Relaxed structures from a DFT study of Fe on Si's site at the Lomer edge dislocation in Si (Fd-3m)

They can include metastable forms and reference structures, such as a clean host or a free molecule. Learned potentials proposed many of the starting structures, and made any amorphous part.

The defect in the dipole's cell (FeSi559, charge -1, net moment 3 μB), relaxed in r2SCAN:
560
Lattice="19.118 -19.3038 -1.9265 19.1181 19.3038 1.9234 0 0 15.3992" pbc="T T T"
Si 19.187 -17.246 -0.003
Si 21.207 -15.866 -0.003
Si 17.375 -15.842 -0.003
Si 15.882 -11.68 -0.003
Si 19.619 -11.741 -0.003
Si 23.464 -11.735 -0.003
Si 12.108 -11.564 -0.008
Si 25.447 -10.373 -0.003
Si 14.034 -10.299 -0.005
Si 17.774 -10.32 -0.003
Si 21.545 -10.348 -0.003
Si 8.274 -6.466 -0.001
Si 12.114 -6.47 -0.002
Si 15.828 -6.306 -0.002
Si 19.536 -6.193 -0.003
Si 23.4 -6.168 -0.002
Si 27.353 -6.042 -0.002
Si 31.275 -6.041 -0.002
Si 10.195 -5.233 -0.002
Si 6.492 -5.016 -0.001
Si 13.899 -5.021 -0.002
Si 17.584 -4.813 -0.003
Si 21.401 -4.804 -0.004
Si 25.295 -4.743 -0.002
Si 33.333 -4.738 -0.002
Si 29.317 -4.581 -0.001
Si 9.01 -1.237 -0.002
Si 11.394 -1.237 -0.002
Si 5.408 -0.76 -0.001
Si 15 -0.758 -0.005
Si 1.531 -0.703 -0.001
Si 18.894 -0.69 -0.011
Si 35.887 -0.661 -0.004
Si 22.794 -0.643 -0.008
Si 26.684 -0.596 0.034
Si 31.935 -0.539 -0.004
Si 18.84 -18.59 1.923
Si 17.568 -14.485 1.922
Si 21.387 -14.496 1.922
Si 19.522 -13.108 1.922
Si 23.391 -13.138 1.922
Si 15.814 -12.993 1.922
Si 10.186 -9.015 1.92
Si 14.042 -9.012 1.92
Si 17.778 -8.983 1.922
Si 21.548 -8.957 1.922
Si 25.448 -8.939 1.922
Si 29.314 -8.933 1.923
Si 8.263 -7.739 1.926
Si 12.119 -7.749 1.921
Si 15.888 -7.623 1.921
Si 19.625 -7.563 1.922
Si 23.468 -7.572 1.922
Si 27.377 -7.49 1.922
Si 10.199 -3.986 1.923
Si 6.586 -3.713 1.923
Si 13.811 -3.717 1.922
Si 17.404 -3.451 1.919
Si 21.231 -3.433 1.921
Si 25.174 -3.348 1.926
Si 33.456 -3.337 1.922
Si 29.323 -3.133 1.936
Si 8.51 -2.471 1.923
Si 11.889 -2.473 1.923
Si 4.986 -2.093 1.924
Si 15.413 -2.096 1.921
Si 19.217 -2.044 1.916
Si 23.073 -2.017 1.914
Si 35.561 -2.016 1.921
Si 27.092 -1.927 1.941
Si 31.559 -1.895 1.923
Si 7.939 1.898 1.923
Si 12.46 1.896 1.923
Si 3.932 2.024 1.924
Si 16.468 2.023 1.921
Si 20.332 2.055 1.916
Si 24.115 2.062 1.905
Si 34.505 2.101 1.92
Si 27.603 2.476 1.915
Si 30.983 2.479 1.916
Si 10.199 3.109 1.923
Si 6.041 3.343 1.923
Si 14.357 3.341 1.922
Si 18.31 3.437 1.919
Si 22.139 3.46 1.907
Si 25.678 3.719 1.918
Si 32.905 3.722 1.919
Si 29.291 3.991 1.919
Si 8.257 7.48 1.923
Si 12.134 7.48 1.923
Si 16.043 7.569 1.923
Si 19.87 7.586 1.936
Si 23.61 7.644 1.933
Si 27.36 7.736 1.914
Si 10.196 8.922 1.923
Si 14.061 8.931 1.923
Si 17.949 8.972 1.931
Si 21.719 9 1.928
Si 25.454 9.024 1.928
Si 29.294 9.004 1.917
Si 23.68 13.003 1.923
Si 16.107 13.142 1.925
Si 19.973 13.117 1.924
Si 18.108 14.504 1.924
Si 21.926 14.495 1.924
Si 19.189 -17.246 3.848
Si 21.208 -15.866 3.847
Si 17.379 -15.841 3.848
Si 15.884 -11.68 3.848
Si 19.62 -11.741 3.847
Si 23.465 -11.736 3.847
Si 12.117 -11.557 3.849
Si 25.447 -10.374 3.847
Si 14.041 -10.293 3.849
Si 17.775 -10.32 3.848
Si 21.546 -10.349 3.847
Si 8.277 -6.462 3.849
Si 12.113 -6.473 3.848
Si 15.827 -6.308 3.847
Si 19.532 -6.195 3.847
Si 23.397 -6.172 3.848
Si 27.352 -6.044 3.849
Si 10.198 -5.231 3.848
Si 6.493 -5.014 3.849
Si 13.898 -5.022 3.847
Si 17.582 -4.813 3.844
Si 21.398 -4.807 3.846
Si 25.29 -4.747 3.848
Si 33.331 -4.736 3.847
Si 9.008 -1.239 3.848
Si 11.39 -1.24 3.849
Si 5.409 -0.76 3.849
Si 14.988 -0.763 3.847
Si 1.534 -0.704 3.849
Si 18.863 -0.707 3.846
Si 22.735 -0.672 3.844
Si 35.893 -0.662 3.846
Si 26.666 -0.554 3.846
Si 31.949 -0.541 3.847
Si 7.546 0.547 3.849
Si 12.851 0.546 3.848
Si 3.6 0.671 3.849
Si 16.797 0.669 3.847
Si 20.673 0.713 3.844
Si 34.084 0.769 3.846
Si 28.109 1.247 3.843
Si 30.49 1.248 3.845
Si 10.197 4.57 3.848
Si 6.167 4.74 3.848
Si 14.227 4.738 3.848
Si 18.123 4.806 3.846
Si 21.936 4.813 3.838
Si 25.6 5.019 3.844
Si 33.003 5.024 3.845
Si 29.299 5.236 3.845
Si 8.232 6.032 3.848
Si 12.162 6.031 3.848
Si 16.119 6.165 3.847
Si 19.984 6.199 3.846
Si 23.679 6.317 3.848
Si 27.379 6.472 3.847
Si 31.219 6.472 3.846
Si 14.06 10.366 3.849
Si 23.612 11.692 3.849
Si 12.133 11.814 3.849
Si 18.286 15.876 3.848
Si 22.115 15.852 3.847
Si 20.304 17.257 3.847
Si 31.278 -6.047 3.852
Si 29.321 -4.589 3.854
Si 24.533 0.771 3.851
Si 21.721 10.333 3.851
Si 25.457 10.305 3.852
Si 17.951 10.358 3.854
Si 16.034 11.741 3.852
Si 19.876 11.752 3.851
Si 18.84 -18.59 5.773
Si 17.568 -14.485 5.773
Si 21.387 -14.496 5.773
Si 19.522 -13.108 5.773
Si 23.391 -13.138 5.772
Si 15.814 -12.993 5.774
Si 10.187 -9.015 5.778
Si 14.043 -9.01 5.776
Si 17.778 -8.984 5.773
Si 21.547 -8.959 5.772
Si 25.447 -8.94 5.772
Si 29.314 -8.935 5.772
Si 8.263 -7.738 5.772
Si 12.119 -7.748 5.776
Si 15.889 -7.621 5.775
Si 19.624 -7.563 5.772
Si 23.467 -7.575 5.772
Si 27.377 -7.492 5.772
Si 10.197 -3.987 5.774
Si 6.585 -3.714 5.774
Si 13.808 -3.719 5.773
Si 17.396 -3.458 5.772
Si 21.221 -3.439 5.772
Si 25.166 -3.348 5.772
Si 33.456 -3.338 5.772
Si 29.312 -3.119 5.772
Si 8.509 -2.472 5.773
Si 11.887 -2.474 5.774
Si 4.986 -2.093 5.774
Si 15.408 -2.098 5.772
Si 19.206 -2.052 5.772
Si 23.062 -2.023 5.772
Si 35.562 -2.015 5.772
Si 27.06 -1.897 5.772
Si 31.56 -1.893 5.772
Si 7.939 1.897 5.774
Si 12.457 1.896 5.774
Si 3.933 2.024 5.774
Si 16.462 2.022 5.773
Si 20.32 2.054 5.773
Si 24.102 2.092 5.773
Si 34.509 2.102 5.771
Si 27.612 2.476 5.772
Si 30.99 2.479 5.772
Si 10.198 3.109 5.774
Si 6.041 3.343 5.773
Si 14.353 3.341 5.774
Si 18.302 3.438 5.773
Si 22.124 3.466 5.773
Si 25.69 3.723 5.772
Si 32.911 3.724 5.772
Si 29.3 3.992 5.772
Si 8.258 7.479 5.773
Si 12.135 7.478 5.773
Si 16.044 7.567 5.773
Si 19.884 7.564 5.773
Si 23.611 7.628 5.773
Si 27.373 7.747 5.773
Si 10.197 8.92 5.773
Si 14.063 8.929 5.773
Si 17.959 8.959 5.774
Si 21.723 8.992 5.773
Si 25.453 9.016 5.773
Si 29.304 9.013 5.772
Si 23.681 13.006 5.772
Si 16.105 13.145 5.774
Si 19.972 13.121 5.773
Si 18.107 14.506 5.773
Si 21.926 14.497 5.773
Si 19.187 -17.247 7.698
Si 21.207 -15.866 7.698
Si 17.375 -15.842 7.698
Si 15.882 -11.68 7.699
Si 19.618 -11.741 7.698
Si 23.464 -11.736 7.697
Si 12.108 -11.564 7.705
Si 25.447 -10.374 7.697
Si 14.034 -10.298 7.701
Si 17.773 -10.32 7.698
Si 21.545 -10.349 7.698
Si 8.274 -6.466 7.699
Si 12.114 -6.47 7.7
Si 15.828 -6.305 7.7
Si 19.533 -6.195 7.697
Si 23.397 -6.171 7.696
Si 27.352 -6.044 7.695
Si 31.279 -6.047 7.692
Si 10.195 -5.233 7.699
Si 6.491 -5.015 7.699
Si 13.899 -5.02 7.7
Si 17.584 -4.811 7.701
Si 21.398 -4.808 7.699
Si 25.291 -4.747 7.695
Si 33.333 -4.738 7.696
Si 29.321 -4.589 7.69
Si 9.007 -1.239 7.699
Si 11.39 -1.24 7.699
Si 5.409 -0.76 7.699
Si 14.988 -0.763 7.699
Si 1.534 -0.704 7.699
Si 18.863 -0.707 7.699
Si 22.734 -0.672 7.7
Si 35.893 -0.662 7.697
Si 26.666 -0.554 7.699
Si 31.948 -0.541 7.697
Si 7.546 0.547 7.699
Si 12.851 0.546 7.699
Si 3.599 0.671 7.699
Si 16.797 0.669 7.699
Si 20.673 0.713 7.7
Si 24.533 0.77 7.696
Si 34.084 0.769 7.696
Si 28.109 1.247 7.7
Si 30.49 1.249 7.699
Si 10.197 4.57 7.699
Si 6.167 4.74 7.699
Si 14.227 4.738 7.699
Si 18.123 4.806 7.7
Si 21.935 4.813 7.708
Si 25.6 5.019 7.701
Si 33.004 5.024 7.698
Si 29.299 5.236 7.699
Si 8.232 6.032 7.699
Si 12.162 6.031 7.699
Si 16.119 6.165 7.699
Si 19.984 6.199 7.7
Si 23.679 6.317 7.697
Si 27.379 6.472 7.699
Si 31.219 6.472 7.698
Si 21.722 10.333 7.694
Si 25.457 10.306 7.694
Si 14.063 10.362 7.698
Si 17.952 10.358 7.693
Si 16.034 11.74 7.695
Si 23.613 11.692 7.696
Si 12.138 11.807 7.698
Si 19.876 11.752 7.695
Si 18.286 15.875 7.698
Si 22.115 15.852 7.698
Si 20.304 17.257 7.698
Si 18.836 -18.591 9.623
Si 17.562 -14.486 9.623
Si 21.384 -14.496 9.623
Si 19.518 -13.109 9.623
Si 23.389 -13.138 9.622
Si 15.807 -12.993 9.624
Si 10.186 -9.013 9.625
Si 14.043 -9.009 9.624
Si 17.779 -8.983 9.623
Si 21.548 -8.957 9.622
Si 25.448 -8.938 9.622
Si 29.314 -8.932 9.621
Si 8.259 -7.741 9.624
Si 12.119 -7.747 9.624
Si 15.889 -7.621 9.624
Si 19.625 -7.562 9.623
Si 23.469 -7.572 9.622
Si 27.377 -7.49 9.621
Si 10.198 -3.987 9.624
Si 6.585 -3.714 9.624
Si 13.812 -3.716 9.625
Si 17.404 -3.45 9.627
Si 21.23 -3.433 9.623
Si 25.175 -3.348 9.617
Si 33.457 -3.339 9.622
Si 29.323 -3.133 9.609
Si 8.509 -2.471 9.624
Si 11.888 -2.473 9.624
Si 4.986 -2.094 9.624
Si 15.413 -2.095 9.625
Si 19.217 -2.043 9.63
Si 23.072 -2.019 9.629
Si 35.561 -2.017 9.622
Si 27.091 -1.927 9.604
Si 31.56 -1.896 9.621
Si 7.939 1.897 9.624
Si 12.46 1.896 9.625
Si 3.932 2.024 9.624
Si 16.468 2.023 9.626
Si 20.331 2.055 9.629
Si 24.115 2.061 9.642
Si 34.505 2.101 9.622
Si 27.602 2.476 9.628
Si 30.983 2.479 9.628
Si 10.199 3.109 9.624
Si 6.041 3.343 9.624
Si 14.357 3.341 9.625
Si 18.31 3.437 9.627
Si 22.139 3.46 9.64
Si 25.677 3.719 9.626
Si 32.905 3.722 9.624
Si 29.291 3.99 9.626
Si 8.257 7.479 9.624
Si 12.135 7.479 9.624
Si 16.043 7.568 9.624
Si 19.87 7.586 9.611
Si 23.61 7.645 9.612
Si 27.36 7.736 9.631
Si 10.196 8.92 9.624
Si 14.062 8.929 9.624
Si 17.949 8.971 9.616
Si 21.719 9 9.617
Si 25.454 9.025 9.617
Si 29.294 9.004 9.627
Si 23.68 13.003 9.622
Si 16.108 13.141 9.622
Si 19.973 13.117 9.622
Si 18.109 14.504 9.623
Si 21.926 14.495 9.622
Si 19.175 -17.245 11.547
Si 21.2 -15.867 11.547
Si 17.358 -15.842 11.547
Si 15.883 -11.679 11.548
Si 19.619 -11.74 11.547
Si 23.464 -11.735 11.547
Si 12.111 -11.559 11.548
Si 25.447 -10.373 11.547
Si 14.037 -10.295 11.548
Si 17.774 -10.319 11.548
Si 21.545 -10.348 11.547
Si 8.273 -6.466 11.549
Si 12.114 -6.47 11.548
Si 15.828 -6.306 11.548
Si 19.536 -6.193 11.547
Si 23.4 -6.168 11.546
Si 27.353 -6.042 11.545
Si 31.275 -6.041 11.546
Si 10.195 -5.233 11.549
Si 6.491 -5.016 11.549
Si 13.899 -5.021 11.549
Si 17.584 -4.813 11.548
Si 21.401 -4.804 11.548
Si 25.295 -4.743 11.546
Si 33.333 -4.738 11.547
Si 29.316 -4.581 11.545
Si 9.009 -1.237 11.548
Si 11.394 -1.238 11.549
Si 5.408 -0.76 11.549
Si 1.531 -0.704 11.549
Si 35.887 -0.662 11.547
Si 26.684 -0.596 11.512
Si 31.935 -0.539 11.548
Si 7.546 0.547 11.549
Si 12.859 0.546 11.549
Si 3.598 0.67 11.549
Si 34.073 0.766 11.546
Si 10.198 4.571 11.549
Si 6.166 4.74 11.549
Si 14.229 4.74 11.55
Si 21.902 4.864 11.535
Si 32.995 5.025 11.548
Si 8.232 6.032 11.549
Si 12.162 6.031 11.549
Si 19.964 6.231 11.533
Si 23.669 6.336 11.53
Si 21.721 10.33 11.546
Si 25.453 10.301 11.547
Si 14.06 10.367 11.548
Si 17.953 10.356 11.547
Si 16.035 11.739 11.548
Si 23.611 11.69 11.546
Si 12.133 11.815 11.547
Si 19.876 11.75 11.547
Si 18.286 15.874 11.548
Si 22.115 15.85 11.548
Si 20.304 17.256 11.548
Si 15 -0.758 11.55
Si 18.895 -0.689 11.557
Si 22.794 -0.644 11.551
Si 16.816 0.671 11.551
Si 20.721 0.722 11.558
Si 24.644 0.761 11.565
Si 28.089 1.232 11.552
Si 30.47 1.249 11.552
Si 18.127 4.811 11.552
Si 25.557 4.993 11.571
Si 29.272 5.227 11.558
Si 16.12 6.165 11.551
Si 27.346 6.451 11.557
Si 31.2 6.461 11.554
Si 18.835 -18.59 13.472
Si 17.562 -14.486 13.471
Si 21.384 -14.496 13.471
Si 19.518 -13.109 13.471
Si 23.389 -13.138 13.471
Si 15.807 -12.993 13.472
Si 10.186 -9.014 13.472
Si 14.044 -9.009 13.472
Si 17.78 -8.982 13.472
Si 21.55 -8.956 13.471
Si 25.449 -8.937 13.472
Si 29.313 -8.931 13.472
Si 8.259 -7.741 13.473
Si 12.119 -7.747 13.472
Si 15.889 -7.621 13.473
Si 19.626 -7.561 13.472
Si 23.469 -7.57 13.471
Si 27.377 -7.488 13.472
Si 10.198 -3.987 13.473
Si 6.586 -3.714 13.473
Si 13.812 -3.717 13.473
Si 17.405 -3.453 13.472
Si 21.238 -3.429 13.472
Si 25.175 -3.346 13.471
Si 33.454 -3.338 13.472
Si 29.309 -3.121 13.472
Si 8.51 -2.471 13.473
Si 11.889 -2.474 13.473
Si 4.985 -2.094 13.474
Si 15.415 -2.097 13.472
Si 19.219 -2.05 13.472
Si 23.079 -2.014 13.471
Si 35.56 -2.017 13.471
Si 27.073 -1.903 13.472
Si 31.555 -1.897 13.472
Si 7.94 1.898 13.473
Si 12.475 1.898 13.473
Fe 23.975 1.949 13.474
Si 3.928 2.025 13.474
Si 16.512 2.032 13.473
Si 20.469 2.103 13.472
Si 34.478 2.105 13.471
Si 27.463 2.437 13.471
Si 30.93 2.498 13.472
Si 10.205 3.11 13.473
Si 6.04 3.343 13.473
Si 14.379 3.343 13.473
Si 18.374 3.44 13.473
Si 22.26 3.602 13.473
Si 25.456 3.627 13.472
Si 32.872 3.725 13.471
Si 29.183 3.961 13.472
Si 8.257 7.481 13.473
Si 12.134 7.48 13.473
Si 16.042 7.571 13.473
Si 19.874 7.579 13.473
Si 23.606 7.629 13.472
Si 27.362 7.74 13.472
Si 10.196 8.922 13.473
Si 14.061 8.932 13.473
Si 17.953 8.968 13.473
Si 21.722 8.996 13.472
Si 25.447 9.017 13.472
Si 29.295 9.007 13.472
Si 23.68 13.002 13.472
Si 16.107 13.142 13.473
Si 19.973 13.116 13.473
Si 18.108 14.503 13.473
Si 21.926 14.494 13.473
Si 7.546 0.547 15.398
Si 12.859 0.546 15.397
Si 3.598 0.671 15.398
Si 16.816 0.671 15.395
Si 20.721 0.722 15.386
Si 24.646 0.761 15.382
Si 34.073 0.767 15.396
Si 28.089 1.233 15.39
Si 30.469 1.249 15.392
Si 10.198 4.571 15.398
Si 6.166 4.741 15.398
Si 14.229 4.74 15.397
Si 18.127 4.811 15.394
Si 21.902 4.865 15.411
Si 25.558 4.993 15.373
Si 32.995 5.025 15.394
Si 29.272 5.226 15.385
Si 8.232 6.032 15.398
Si 12.162 6.032 15.397
Si 16.12 6.166 15.396
Si 19.964 6.232 15.413
Si 23.669 6.336 15.414
Si 27.346 6.451 15.388
Si 31.2 6.46 15.389
Si 21.721 10.33 15.398
Si 25.453 10.301 15.397
Si 14.059 10.367 15.398
Si 17.953 10.356 15.4
Si 16.035 11.739 15.399
Si 23.611 11.69 15.398
Si 12.133 11.816 15.398
Si 19.876 11.75 15.398
Si 18.285 15.874 15.398
Si 22.115 15.85 15.398
Si 20.304 17.255 15.397
